Relaxed surfaces of AlZnSbTe (Pmn21)

Miller indices refer to the conventional cell with roughly a = 4.4 Å, b = 8.7 Å, c = 6.2 Å. A slab's termination, or an adsorbate's site, needn't be the most stable one. Unless it was free, the lattice is the bulk crystal's, which may come from another functional.

A (010) slab (4 Al, 4 Sb, 4 Te and 4 Zn atoms), relaxed in r2SCAN:
16
Lattice="4.3492 0 0 0 6.1414 0 0 0 29.5559" pbc="T T F"
Te 0 1.434 7.005
Zn 2.175 2.718 7.733
Al 0 0.1 9.306
Sb 2.175 4.716 9.353
Sb 0 1.621 11.508
Al 2.175 3.157 11.514
Zn 0 0.051 13.59
Te 2.175 4.629 13.74
Te 0 1.558 15.816
Zn 2.175 3.122 15.966
Al 0 0.086 18.042
Sb 2.175 4.692 18.048
Sb 0 1.646 20.203
Al 2.175 3.171 20.25
Zn 0 5.789 21.823
Te 2.175 4.505 22.551
